Relaxed structures: amorphous SiO2/HfO2 with an oxide layer of 75% Tb and 25% Th

Each slab has the added oxide between SiO2 below and HfO2 above. Learned potentials melted, quenched and relaxed it. DFT then relaxed only its middle, for up to 12 steps.

A slab (Hf24O109Si24Tb6Th2), relaxed in r2SCAN:
165
Lattice="10.5 0 0 0 10.5 0 0 0 29" pbc="T T F"
O 7.008 1.477 5.17
O 7.602 4.289 5.202
O 7.91 9.407 5.255
O 3.692 1.853 5.37
O 8.846 6.849 5.428
O 3.615 4.779 5.47
O 2.352 7.379 5.545
O 5.194 10.15 5.574
O 0.074 8.82 5.778
Si 6.789 10.482 5.814
Si 7.038 2.917 5.939
O 2.514 9.981 5.872
Si 9.007 8.393 5.981
Si 3.836 0.393 6.124
Si 3.943 3.288 6.124
Si 7.943 5.652 6.075
Si 2.973 6.073 6.293
Si 1.629 8.667 6.266
O 6.534 6.389 6.387
O 5.534 3.272 6.48
O 1.665 5.462 7.044
O 8.116 2.613 7.105
O 4.109 6.675 7.299
O 2.869 3.189 7.354
O 8.678 5.124 7.439
O 6.96 10.434 7.435
O 8.649 8.45 7.579
O 3.984 0.674 7.729
O 0.127 3.354 7.658
Si 5.672 6.67 7.718
Si 1.584 4.051 7.822
O 1.655 8.47 7.892
Si 9.042 3.619 7.953
O 6.181 8.06 8.414
Si 7.398 9.168 8.355
O 5.913 5.393 8.687
Si 3.481 0.922 9.249
O 8.887 2.585 9.34
O 1.64 4.49 9.389
Si 1.875 8.755 9.456
O 7.825 10.168 9.578
O 2.262 10.326 9.566
O 2.662 2.202 9.744
Si 8.521 1.115 10.07
O 4.199 4.158 10.218
Si 5.467 5.131 10.231
O 3.08 7.957 10.155
O 4.666 0.616 10.293
O 0.526 8.549 10.295
O 9.932 0.412 10.594
Si 2.63 4.26 10.643
O 5.105 6.592 10.926
O 6.637 4.519 11.137
Tb 1.42 1.244 11.323
O 7.681 1.578 11.328
O 2.619 5.721 11.418
Si 3.561 7.004 11.369
Si 10.147 9.381 11.396
O 8.783 8.613 11.553
O 2.006 3.368 11.883
Si 4.622 0.519 11.951
O 5.482 9.709 12.277
O 3.107 0.544 12.533
O 5.424 1.811 12.556
Th 6.943 8.115 12.638
O 0.545 9.844 12.652
Si 7.041 1.793 12.782
Si 6.579 4.645 12.789
O 3.67 7.686 12.814
O 7.57 5.86 13.194
O 0.476 1.947 13.264
O 7.385 3.322 13.349
Si 1.286 3.366 13.413
O 5.122 4.819 13.397
O 0.461 4.678 13.602
O 7.547 0.799 13.889
O 8.205 8.45 14.296
Si 3.925 7.8 14.417
O 2.378 2.938 14.54
Tb 9.133 5.015 14.681
O 5.526 7.828 14.713
Th 1.391 0.388 14.751
O 2.982 9.005 15.025
Tb 3.953 4.303 15.163
O 3.245 6.534 15.218
O 9.083 3.134 15.846
Tb 7.272 1.683 15.872
O 0.231 6.417 15.853
O 5.368 2.955 16.04
Hf 7.3 8.162 15.979
O 8.146 6.308 16.239
O 0.584 9.214 16.157
O 6.656 10.022 16.246
Hf 1.726 7.567 16.312
O 0.458 1.174 16.63
O 3.544 4.737 17.564
O 8.747 8.417 17.631
O 3.543 1.254 17.705
Hf 9.927 2.933 17.726
Hf 9.63 6.24 17.655
O 6.077 7.847 17.72
O 3.408 8.034 17.71
Tb 5.022 9.96 17.744
O 8.708 1.108 17.768
O 0.487 4.683 17.782
Hf 10.064 10.064 17.813
O 6.171 1.381 17.889
O 8.577 4.494 17.965
O 5.959 4.765 17.991
Hf 4.93 2.947 18.081
Hf 4.836 6.368 18.346
O 0.937 7.339 18.274
O 1.017 2.475 19.016
O 1.173 9.998 19.008
Tb 2.076 4.514 19.224
Hf 2.429 1.163 19.339
Hf 7.486 1.189 19.44
Hf 7.5 8.2 19.397
Hf 2.334 8.303 19.416
Hf 7.362 4.643 19.478
O 6.403 9.871 19.491
O 6.285 2.934 19.727
O 8.885 6.49 19.695
O 8.873 2.826 19.818
O 3.59 2.886 19.791
O 3.418 6.473 19.828
O 6.248 6.484 19.817
O 3.61 9.876 19.823
O 8.966 9.897 19.79
O 2.47 1.17 21.505
O 7.72 1.153 21.504
O 2.471 4.664 21.498
O 7.72 4.654 21.499
O 2.47 8.173 21.501
O 7.72 8.157 21.502
O 5 1.161 21.697
O 10.25 1.164 21.7
O 4.999 4.661 21.694
O 10.249 4.661 21.7
O 4.999 8.165 21.696
O 10.248 8.166 21.701
Hf 3.884 2.912 21.983
Hf 9.135 2.911 21.986
Hf 3.888 6.413 21.98
Hf 9.137 6.41 21.985
Hf 3.883 9.914 21.987
Hf 9.133 9.913 21.989
Hf 1.22 1.166 23.091
Hf 6.469 1.156 23.088
Hf 1.225 4.664 23.086
Hf 6.472 4.656 23.084
Hf 1.222 8.167 23.088
Hf 6.471 8.157 23.087
O 0.075 2.916 23.516
O 2.518 2.919 23.46
O 5.323 2.91 23.511
O 7.764 2.905 23.457
O 0.08 6.416 23.511
O 2.521 6.416 23.452
O 5.327 6.41 23.508
O 7.769 6.401 23.457
O 0.073 9.918 23.517
O 2.516 9.918 23.462
O 5.322 9.909 23.515
O 7.764 9.902 23.463

A slab (Hf24O109Si24Tb6Th2), relaxed in r2SCAN:
165
Lattice="10.5 0 0 0 10.5 0 0 0 29" pbc="T T F"
O 0.666 5.363 5.011
O 9.705 2.914 5.092
O 2.442 7.147 5.38
O 10.183 0.298 5.519
O 4.953 0.424 5.451
O 7.594 1.298 5.53
O 0.193 8.203 5.617
O 2.316 9.972 5.617
Si 10.303 4.247 5.826
Si 0.956 6.766 5.834
Si 9.18 1.547 5.869
O 4.221 5.457 5.859
O 5.508 2.968 5.986
Si 6.073 1.426 6.133
O 6.653 5.391 6.124
O 4.506 8.368 6.079
Si 0.749 9.684 6.082
Si 3.874 9.891 6.154
O 9.153 5.271 6.285
Si 3.725 6.947 6.316
Si 5.353 4.503 6.503
O 0.578 3.699 7.147
Si 7.882 5.614 7.129
O 0.909 6.389 7.433
O 9.308 1.839 7.468
O 6.154 0.969 7.699
O 0.769 9.697 7.716
O 3.804 10.355 7.718
O 7.91 7.113 7.78
O 3.369 6.848 7.912
O 5.13 4.514 8.124
Si 10.492 2.656 8.243
O 7.689 4.542 8.351
O 1.204 1.643 8.621
Si 2.011 6.292 8.619
Si 4.909 0.551 8.668
Si 1.105 0.052 9.105
O 4.336 1.966 9.236
Si 6.315 4.7 9.199
O 2.146 4.796 9.248
Si 7.622 7.167 9.448
O 9.91 3.414 9.548
O 6.3 6.225 9.744
O 1.661 7.275 9.841
O 7.367 8.676 9.911
O 5.25 10.089 9.918
O 10.296 10.275 9.973
O 2.394 10.344 10.055
O 6.197 3.563 10.374
O 8.695 6.577 10.517
Si 4.785 2.684 10.586
Si 2.322 4.38 10.789
Si 6.587 9.764 10.793
Si 10.209 3.302 11.131
O 3.806 3.851 11.123
O 7.502 0.497 11.167
O 1.339 3.202 11.292
Si 1.718 7.221 11.468
O 5.009 1.649 11.758
O 2.249 5.668 11.765
Tb 3.583 10.134 11.838
O 9.373 2.171 11.852
O 9.86 4.712 11.874
Tb 9.584 10.383 11.898
Si 9.409 6.3 11.96
O 0.173 7.32 11.967
O 2.668 8.233 12.197
O 5.869 9.226 12.203
Th 7.074 2.423 12.799
O 8.317 8.947 13.156
O 8.758 6.241 13.437
O 0.315 0.38 13.61
Si 6.844 9.46 13.564
O 6.958 0.531 13.898
O 3.664 0.251 13.966
Th 3.569 4.566 14.051
O 5.117 6.064 14.1
O 5.396 3.04 14.206
O 8.439 3.212 14.295
O 1.32 5.209 14.327
Hf 9.917 4.665 14.615
O 0.352 8.376 14.694
O 6.419 8.586 14.88
Si 0.44 9.987 14.916
Tb 8.745 7.863 15.22
O 3.287 8.415 15.285
Si 3.262 10.068 15.367
Hf 4.867 7.304 15.632
O 3.22 3.244 15.737
O 1.736 10.417 15.798
Hf 4.916 1.996 15.922
Tb 1.476 6.875 15.936
O 9.726 6.082 15.974
O 9.659 10.159 15.95
O 10.313 3.486 16.113
O 3.522 5.815 16.108
Tb 8.762 1.831 16.152
O 4.327 0.108 16.462
O 6.678 1.366 16.476
O 5.329 7.886 17.478
O 1.041 8.236 17.648
O 8.345 8.253 17.588
O 4.819 3.049 17.655
Hf 3.125 4.298 17.718
O 1.433 5.62 17.848
Tb 6.54 9.874 17.805
O 8.485 3.24 17.858
O 1.507 3.075 17.993
Hf 10.274 4.222 18.121
Hf 10.034 9.566 18.089
O 8.558 0.491 18.157
O 0.533 0.439 18.927
O 3.781 5.756 18.87
O 9.848 5.921 19.206
O 3.406 0.835 19.289
O 6.659 6.037 19.273
Hf 1.357 7.179 19.327
O 6.398 0.832 19.365
Hf 8.138 2.074 19.446
Hf 8.212 7.131 19.41
Hf 4.984 7.171 19.401
Hf 1.735 1.803 19.523
Hf 4.905 2.129 19.494
O 3.064 8.162 19.843
O 10.133 8.458 19.837
O 6.663 8.592 19.845
O 10.111 3.096 19.86
O 3.207 3.387 19.887
O 6.632 3.279 19.971
O 1.382 2.081 21.549
O 4.885 2.078 21.545
O 8.384 2.082 21.544
O 1.391 7.331 21.531
O 4.885 7.33 21.542
O 8.384 7.332 21.535
O 1.39 4.606 21.734
O 4.888 4.606 21.735
O 8.388 4.609 21.733
O 1.389 9.861 21.728
O 4.89 9.857 21.741
O 8.387 9.86 21.735
Hf 3.139 3.49 22.028
Hf 6.638 3.492 22.024
Hf 10.137 3.494 22.029
Hf 3.137 8.743 22.02
Hf 6.638 8.744 22.026
Hf 10.138 8.747 22.014
Hf 1.387 0.826 23.129
Hf 4.889 0.829 23.13
Hf 8.388 0.831 23.128
Hf 1.391 6.083 23.118
Hf 4.889 6.077 23.125
Hf 8.389 6.082 23.12
O 3.137 2.123 23.504
O 6.636 2.123 23.499
O 10.131 2.127 23.506
O 3.14 4.932 23.55
O 6.639 4.931 23.548
O 10.14 4.937 23.548
O 3.132 7.375 23.495
O 6.641 7.372 23.497
O 10.139 7.377 23.485
O 3.134 10.18 23.549
O 10.14 10.183 23.546
O 6.641 10.181 23.556

A slab (Hf24O109Si24Tb6Th2), relaxed in r2SCAN:
165
Lattice="10.5 0 0 0 10.5 0 0 0 30" pbc="T T F"
O 9.567 7.525 5.436
O 6.724 8.22 5.415
O 1.742 6.793 5.892
O 4.538 7.1 5.935
Si 8.147 7.855 6.204
Si 0.199 6.823 6.414
Si 5.357 8.448 6.353
O 7.968 3.675 6.584
O 10.166 5.298 6.664
Si 3.17 6.574 6.664
O 4.016 9.436 6.695
O 6.979 1.038 6.877
O 5.403 3.307 6.864
O 3.407 5.007 6.915
O 7.877 6.436 7.048
O 8.493 9.266 6.986
Si 6.842 2.643 7.212
Si 8.683 5.002 7.27
O 6.141 8.973 7.71
Si 7.304 10.127 7.697
Si 4.506 4.257 7.831
O 0.11 7.643 7.816
O 3.148 7.397 8.068
Si 3.329 9.028 8.143
O 1.824 9.548 8.393
O 5.345 5.358 8.744
O 6.963 2.756 8.822
O 3.683 3.305 8.842
O 8.854 4.557 8.843
Si 0.592 8.653 8.98
O 7.638 0.006 9.224
O 9.391 1.949 9.47
O 4.172 9.455 9.459
O 10.077 9.801 9.463
Si 8.333 3.219 9.653
Si 9.023 0.413 9.895
O 0.926 7.739 10.241
Si 5.302 5.722 10.324
Si 3.676 3.169 10.47
O 6.617 8.536 10.618
Si 4.99 8.692 10.646
O 4.505 7.115 10.707
O 6.843 5.957 10.798
O 4.395 1.759 10.951
O 2.229 3.191 11.072
O 4.585 4.46 11.08
O 8.127 3.389 11.266
O 8.586 0.303 11.428
O 0.135 5.41 11.353
Si 0.107 6.971 11.406
Si 7.432 7.352 11.395
O 9.036 7.53 11.39
O 4.665 9.688 11.912
Si 3.933 0.658 12.034
O 2.331 0.386 12.083
Tb 0.997 3.893 12.623
O 0.945 7.511 12.742
Si 8.015 3.447 12.934
O 6.884 7.412 12.939
Si 8.796 0.396 12.989
O 10.397 0.063 13.139
Si 1.441 0.597 13.438
O 4.351 1.122 13.54
O 8.181 1.822 13.46
O 6.711 4.199 13.488
O 2.47 5.315 13.467
O 9.36 4.099 13.618
Si 2.147 6.908 13.691
O 3.655 7.511 13.774
O 8.131 9.61 13.801
O 1.435 2.093 13.979
Tb 4.73 5.238 14.144
Si 7.51 8.111 14.266
O 1.944 10.032 14.582
O 8.778 7.244 14.798
Si 4.792 1.671 15.029
Tb 4.303 9.301 14.973
O 1.407 7.2 15.114
Tb 10.298 8.975 15.076
O 4.752 3.275 15.231
O 6.12 0.801 15.311
O 6.286 8.089 15.339
O 9.988 0.709 15.672
Tb 9.251 5.111 15.656
O 3.709 1.063 16.076
O 3.744 5.625 16.172
Tb 1.538 0.833 16.539
O 8.307 9.289 16.505
Th 8.049 1.011 16.591
O 8.517 3.294 16.816
O 3.705 8.499 16.836
O 0.548 5.462 16.913
Hf 2.281 6.828 16.904
O 7.653 5.844 17.016
O 0.733 9.009 16.992
Hf 7.411 7.766 17.369
O 1.863 2.853 17.538
Th 4.074 3.642 17.583
O 6.131 2.496 18.004
Hf 7.473 4.114 18.396
O 9.545 0.349 18.492
O 5.61 10.461 18.469
O 2.24 0.029 18.618
Hf 0.765 4.207 18.6
O 5.626 5.002 18.631
O 2.485 5.34 18.571
O 5.899 7.815 18.648
O 2.158 7.912 18.691
O 8.982 7.835 18.763
Hf 4.071 9.183 18.813
O 9.354 4.823 18.896
Hf 0.322 9.165 18.939
O 3.928 2.435 19.609
Hf 5.867 1.306 19.845
O 0.562 2.517 19.866
O 7.783 2.67 19.859
Hf 2.311 1.339 20.141
Hf 5.558 6.39 20.128
Hf 9.274 1.344 20.199
Hf 9.406 6.414 20.162
Hf 2.325 6.623 20.242
O 4.042 7.819 20.326
O 0.455 7.74 20.422
O 0.679 5.237 20.546
O 7.48 5.662 20.512
O 0.518 0.008 20.637
O 4.03 0.052 20.579
O 7.532 0.214 20.622
O 3.962 5.313 20.708
O 2.277 1.241 22.28
O 5.788 1.242 22.277
O 9.282 1.248 22.277
O 2.285 6.49 22.272
O 5.78 6.492 22.274
O 9.281 6.495 22.272
O 2.283 3.961 22.468
O 5.781 3.963 22.465
O 9.282 3.968 22.472
O 2.28 9.213 22.469
O 5.781 9.214 22.474
O 9.28 9.218 22.468
Hf 0.533 5.079 22.755
Hf 4.032 5.079 22.755
Hf 7.531 5.081 22.755
Hf 0.53 10.333 22.761
Hf 4.031 10.327 22.76
Hf 7.531 10.333 22.762
Hf 2.281 2.494 23.863
Hf 5.782 2.495 23.859
Hf 9.281 2.495 23.863
Hf 2.28 7.74 23.858
Hf 5.78 7.742 23.861
Hf 9.28 7.745 23.857
O 0.528 1.199 24.238
O 4.033 1.198 24.229
O 7.535 1.2 24.237
O 0.533 6.449 24.226
O 4.031 6.446 24.23
O 7.53 6.449 24.229
O 0.532 3.642 24.286
O 4.032 3.64 24.285
O 7.529 3.643 24.284
O 0.529 8.89 24.285
O 4.028 8.889 24.288
O 7.531 8.891 24.287

A slab (Hf24O109Si24Tb6Th2), relaxed in r2SCAN:
165
Lattice="10.5 0 0 0 10.5 0 0 0 30" pbc="T T F"
O 8.241 4.316 5.465
O 5.349 4.508 5.597
O 0.232 5.026 5.584
O 10.277 2.437 5.986
O 2.716 5.594 5.998
O 0.695 7.567 6.054
Si 9.689 3.949 6.17
O 0.072 10.287 6.233
Si 6.854 4.629 6.279
O 8.18 1.117 6.427
Si 1.188 6.043 6.402
O 2.595 9.152 6.413
Si 3.985 4.705 6.523
O 5.634 1.477 6.646
Si 0.996 9.025 6.721
Si 9.772 1.103 6.785
O 3.477 3.138 6.761
O 6.851 6.189 6.789
O 5.046 8.304 7.226
Si 7.044 1.832 7.341
O 6.988 3.467 7.431
Si 4.295 1.884 7.459
Si 3.743 9.258 7.563
Si 5.669 6.847 7.729
O 3.729 0.395 7.776
O 9.613 4.097 7.798
O 4.532 5.652 7.773
O 0.929 5.877 8.013
O 0.747 9.041 8.332
O 9.845 1.242 8.436
O 7.288 1.22 8.837
O 4.702 2.615 8.843
Si 10.188 5.199 8.836
O 3.22 8.6 8.956
O 8.946 6.193 9.12
O 6.398 7.083 9.154
Si 1.732 8.723 9.542
Si 8.706 1.26 9.595
Si 7.639 6.435 10.088
O 10.483 4.519 10.261
Si 4.416 2.487 10.467
O 8.747 2.575 10.518
O 1.03 7.617 10.547
O 8.916 0.027 10.623
O 2.817 2.079 10.629
O 1.819 9.827 10.753
O 7.78 4.938 10.881
O 4.533 3.964 11.149
Si 9.156 4.012 11.071
O 5.329 1.474 11.29
O 7.625 7.408 11.399
O 0.466 1.29 11.646
Si 1.182 8.707 11.798
Si 2.035 1.537 11.921
O 5.402 6.234 11.93
Si 9.759 0.272 11.988
Si 4.519 4.96 12.406
Si 6.345 7.469 12.48
O 5.591 8.843 12.469
O 10.363 9.332 12.48
O 9.511 4.089 12.639
O 2.976 5.471 12.676
O 2.251 8.13 12.799
O 2.858 0.531 12.911
Tb 5.137 0.312 13.075
O 8.862 0.972 13.108
O 1.941 2.64 13.187
Si 2.604 6.779 13.588
O 5.195 4.401 13.794
Th 7.549 4.715 13.906
O 6.834 6.925 13.966
Tb 0.704 4.259 14.234
O 1.282 6.331 14.419
Si 8.02 1.124 14.481
Si 2.545 1.616 14.472
O 7.212 2.538 14.46
O 6.889 10.473 14.575
O 3.702 7.165 14.651
O 4.15 1.708 14.752
O 1.725 0.402 15.191
O 9.299 4.502 15.244
O 1.912 2.844 15.57
O 9.033 0.861 15.746
Tb 5.318 6.618 16.005
Tb 5.235 3.124 16.051
O 6.945 4.912 16.228
Tb 2.073 7.046 16.515
O 3.586 5.013 16.564
Tb 7.387 9.972 16.752
O 0.447 8.582 16.852
Th 0.485 0.412 16.978
O 6.245 1.463 17.016
O 0.604 5.094 16.962
O 3.848 8.129 17.049
O 6.472 8.043 17.117
Hf 9.002 4.939 17.211
Hf 2.171 3.812 17.366
O 0.67 2.419 18.04
O 3.732 2.588 18.05
O 9.044 6.604 18.411
O 9.075 9.871 18.375
O 8.75 3.538 18.562
Hf 5.033 8.467 18.59
O 6.479 10.003 18.747
O 3.947 10.329 18.659
Hf 5.479 1.259 18.84
Hf 0.028 8.211 18.792
O 4.633 6.527 18.895
O 1.63 7.052 18.913
O 1.171 9.871 19.156
O 2.073 4.353 19.437
O 5.723 3.178 19.466
Hf 0.303 3.021 19.951
Hf 3.645 3.177 20.139
Hf 3.167 6.49 20.128
Hf 8.011 9.97 20.152
Hf 2.756 10.42 20.245
O 7.073 1.26 20.285
Hf 7.64 3.254 20.288
Hf 8.099 6.601 20.293
O 6.933 8.19 20.254
O 1.925 1.827 20.359
O 6.986 5.095 20.542
O 3.799 8.451 20.53
O 9.551 8.353 20.64
O 4.343 1.294 20.724
O 9.597 1.623 20.661
O 9.709 4.692 20.716
O 4.202 4.92 20.843
O 8.344 3.147 22.344
O 3.095 3.153 22.343
O 3.093 6.648 22.343
O 8.343 6.651 22.343
O 3.092 10.147 22.342
O 8.343 10.149 22.344
O 0.374 3.148 22.539
O 5.622 3.148 22.541
O 0.372 6.644 22.54
O 5.622 6.65 22.538
O 0.37 10.147 22.54
O 5.623 10.149 22.54
Hf 4.511 1.398 22.824
Hf 9.759 1.398 22.826
Hf 4.508 4.899 22.826
Hf 9.759 4.896 22.826
Hf 4.508 8.399 22.825
Hf 9.758 8.395 22.825
Hf 1.846 3.147 23.929
Hf 7.096 3.148 23.93
Hf 1.846 6.645 23.929
Hf 7.095 6.649 23.928
Hf 1.845 10.146 23.927
Hf 7.097 10.148 23.93
O 3.143 1.4 24.295
O 8.393 1.401 24.301
O 3.142 4.901 24.302
O 8.39 4.899 24.298
O 0.702 8.396 24.35
O 3.143 8.398 24.3
O 8.394 8.398 24.302
O 0.701 1.398 24.352
O 5.95 1.398 24.355
O 0.699 4.896 24.356
O 5.949 4.9 24.353
O 5.951 8.401 24.352

A slab (Hf24O109Si24Tb6Th2), relaxed in r2SCAN:
165
Lattice="10.5 0 0 0 10.5 0 0 0 29" pbc="T T F"
O 6.974 1.133 5.026
O 1.548 0.157 5.25
O 4.211 0.313 5.207
O 9.504 0.503 5.216
O 8.792 3.213 5.216
Si 8.408 1.641 5.614
O 10.424 8.464 5.744
Si 5.689 0.572 5.877
Si 2.854 0.858 5.922
O 9.564 5.928 5.864
Si 0.152 10.073 5.909
O 3.076 2.492 5.997
O 7.142 5.053 6.143
Si 8.686 4.574 6.161
O 6.045 9.573 6.371
Si 9.586 7.378 6.641
O 8.088 7.968 6.74
O 4.683 4.481 6.759
O 5.433 1.809 6.913
Si 4.251 2.934 7.059
O 8.391 1.663 7.249
Si 5.97 5.375 7.206
O 5.741 6.997 7.285
Si 6.633 8.383 7.284
O 2.651 0.529 7.532
O 0.215 10.229 7.545
O 0.504 2.255 7.587
O 9.149 4.119 7.655
Si 9.465 2.589 8.051
Si 1.196 0.878 8.166
O 10.138 7.206 8.174
O 3.826 2.789 8.598
O 6.43 4.784 8.642
O 6.766 9.087 8.726
O 4.404 10.361 9.46
O 9.338 2.188 9.604
O 1.649 0.772 9.711
Si 10.355 6.945 9.719
Si 5.498 9.174 9.803
O 1.175 6.088 10.008
O 4.749 7.786 9.981
Si 3.676 3.184 10.142
Si 6.362 4.576 10.248
Si 3.13 0.4 10.325
O 9.076 6.109 10.294
O 2.281 3.884 10.399
O 10.496 8.33 10.562
O 7.304 3.352 10.666
O 4.856 4.153 10.671
O 3.635 1.807 11.032
Si 8.44 2.227 10.958
Si 1.754 5.172 11.207
O 6.679 5.934 11.177
O 7.878 0.764 11.365
O 6 9.466 11.365
O 2.805 9.782 11.432
Si 8.233 6.319 11.666
O 2.93 5.931 12.024
Tb 4.586 7.435 12.071
O 9.355 2.712 12.175
O 0.633 4.605 12.233
O 8.56 7.841 12.185
Si 10.192 8.254 12.164
Si 6.714 0.12 12.338
O 5.739 1.274 12.791
O 8.589 5.188 12.754
O 0.449 9.576 12.832
Si 9.775 4.066 12.942
Si 2.131 9.675 12.924
O 0.345 7.049 12.957
O 2.924 8.336 13.423
O 7.213 9.778 13.648
Tb 4.07 2.154 13.725
O 2.598 0.405 13.827
O 5.942 7.339 13.952
O 2.467 4.032 14.255
Th 1.972 6.344 14.317
O 9.899 3.745 14.491
Si 6.428 8.761 14.746
O 5.046 3.815 14.884
O 5.086 9.418 15.329
Tb 5.982 5.558 15.487
O 1.248 8.425 15.708
O 7.654 8.365 15.774
Tb 9.838 9.527 15.846
O 0.577 5.909 15.95
O 3.87 1.782 16.015
Tb 2.995 10.025 15.977
O 0.861 0.553 16.107
Hf 3.209 3.806 16.066
O 3.658 5.902 16.12
O 8.101 5.292 16.268
Hf 9.926 4.393 16.365
O 1.242 3.307 16.821
O 9.337 0.442 17.698
Hf 0.722 1.551 17.748
Tb 1.074 7.242 17.704
O 5.851 5.659 17.805
O 9.704 8.44 17.808
O 9.406 2.982 17.93
Th 7.896 6.94 17.942
O 2.965 8.557 17.93
O 6.2 0.429 17.994
O 3.596 3.522 18.025
O 2.678 0.738 18.055
O 6.276 2.937 18.066
O 5.958 8.184 18.157
Hf 4.549 1.682 18.258
O 10.024 5.595 18.288
Hf 7.813 1.595 18.463
Hf 4.312 6.918 18.49
O 2.444 5.952 18.741
O 0.755 0.354 19.538
Hf 6.121 4.327 19.544
Hf 9.547 4.204 19.625
Hf 6.122 9.56 19.599
Hf 9.662 9.571 19.576
Hf 2.61 9.724 19.593
Hf 2.826 4.285 19.673
O 7.833 5.387 19.659
O 4.422 0.236 19.771
O 7.922 0.227 19.904
O 0.956 3.329 19.926
O 4.538 5.51 19.979
O 7.98 8.219 19.988
O 0.923 8.32 19.978
O 4.497 2.878 20.112
O 7.948 2.896 20.083
O 4.346 8.219 20.109
O 2.68 4.138 21.726
O 6.191 4.136 21.729
O 9.688 4.138 21.729
O 2.683 9.386 21.721
O 6.191 9.386 21.723
O 9.686 9.387 21.722
O 2.682 1.609 21.921
O 6.188 1.609 21.918
O 9.684 1.61 21.924
O 2.686 6.858 21.922
O 6.184 6.857 21.918
O 9.683 6.857 21.922
Hf 0.933 2.725 22.212
Hf 4.435 2.723 22.205
Hf 7.936 2.727 22.21
Hf 0.933 7.972 22.203
Hf 4.436 7.973 22.206
Hf 7.935 7.974 22.204
Hf 2.683 0.134 23.308
Hf 6.186 0.138 23.308
Hf 9.684 0.134 23.309
Hf 2.683 5.387 23.313
Hf 6.184 5.389 23.312
Hf 9.684 5.387 23.315
O 0.933 1.28 23.739
O 4.435 1.282 23.731
O 7.934 1.284 23.738
O 0.936 4.091 23.689
O 4.431 4.092 23.677
O 7.939 4.092 23.687
O 0.933 6.534 23.736
O 4.436 6.534 23.739
O 7.93 6.536 23.736
O 0.937 9.338 23.678
O 4.436 9.341 23.677
O 7.938 9.341 23.679
